Relaxed surfaces of CuCo3Ga4 (Pmmm)

Miller indices refer to the conventional cell with roughly a = 2.9 Å, b = 4.0 Å, c = 8.2 Å. A slab's termination, or an adsorbate's site, needn't be the most stable one. Unless it was free, the lattice is the bulk crystal's, which may come from another functional.

A (001) slab (6 Co, 2 Cu and 8 Ga atoms, net moment 5.6 μB), relaxed in r2SCAN with the first 8 atoms held:
16
Lattice="2.961 0 0 0 4.0205 0 0 0 28.4861" pbc="T T F"
Cu 0 0 5.815
Ga 1.48 2.01 5.761
Ga 1.48 0 7.912
Co 0 2.01 7.865
Co 0 0 9.894
Ga 1.48 2.01 9.894
Ga 1.48 0 11.834
Co 0 2.01 12.018
Cu 0 0 13.971
Ga 1.48 2.01 13.964
Co 0 2.01 15.913
Ga 1.48 0 16.112
Ga 1.48 2.01 18.013
Co 0 0 18.058
Co 0 2.01 20.001
Ga 1.48 0 20.164

A (001) slab with O added as an adsorbate (24 Co, 8 Cu, 32 Ga and 1 O atoms, net moment 21 μB), relaxed in r2SCAN with the first 32 atoms held:
65
Lattice="5.922 4.0205 0 -5.922 4.0205 0 0 0 28.4861" pbc="T T F"
Cu 0 0 5.815
Ga -1.48 2.01 5.761
Ga 1.48 2.01 5.761
Cu -2.961 4.02 5.815
Cu 0 4.02 5.815
Cu 2.961 4.02 5.815
Ga -1.48 6.031 5.761
Ga 1.48 6.031 5.761
Co -2.961 2.01 7.865
Co 0 2.01 7.865
Co 2.961 2.01 7.865
Ga -4.441 4.02 7.912
Ga -1.48 4.02 7.912
Ga 1.48 4.02 7.912
Ga 4.441 4.02 7.912
Co 0 6.031 7.865
Co 0 0 9.894
Ga -1.48 2.01 9.894
Ga 1.48 2.01 9.894
Co -2.961 4.02 9.894
Co 0 4.02 9.894
Co 2.961 4.02 9.894
Ga -1.48 6.031 9.894
Ga 1.48 6.031 9.894
Ga -4.441 4.02 11.834
Ga -1.48 4.02 11.834
Ga 1.48 4.02 11.834
Ga 4.441 4.02 11.834
Co -2.961 2.01 12.018
Co 0 2.01 12.018
Co 2.961 2.01 12.018
Co 0 6.031 12.018
Ga -1.481 2.008 13.966
Ga 1.48 2.011 13.967
Cu -2.96 4.02 13.972
Cu -0.005 4.017 13.97
Cu 2.966 4.017 13.97
Cu 5.921 4.02 13.972
Ga -1.48 6.029 13.966
Ga 1.48 6.027 13.967
Co -0.005 2.015 15.91
Co 2.966 2.015 15.91
Co 0.001 6.026 15.916
Co 2.96 6.026 15.916
Ga -4.441 4.02 16.109
Ga -1.5 4.02 16.122
Ga 1.48 4.022 16.096
Ga 4.461 4.02 16.122
Ga -1.529 2.009 18.026
Ga 1.48 2.021 17.983
Co -0.009 4.002 18.03
Co 2.97 4.002 18.03
Ga -1.432 6.03 18.026
Ga 1.48 6.022 18.016
Co -5.885 4.026 18.084
Co -2.997 4.026 18.084
Co -0.106 2.065 19.99
Ga 1.48 3.885 20.038
Co -2.855 6.085 19.99
Ga -1.508 4.042 20.121
Ga 4.469 4.042 20.121
Co 0.048 5.965 20.072
Co 2.913 5.965 20.072
Ga -4.441 4.295 20.187
O 1.48 6.678 21.096
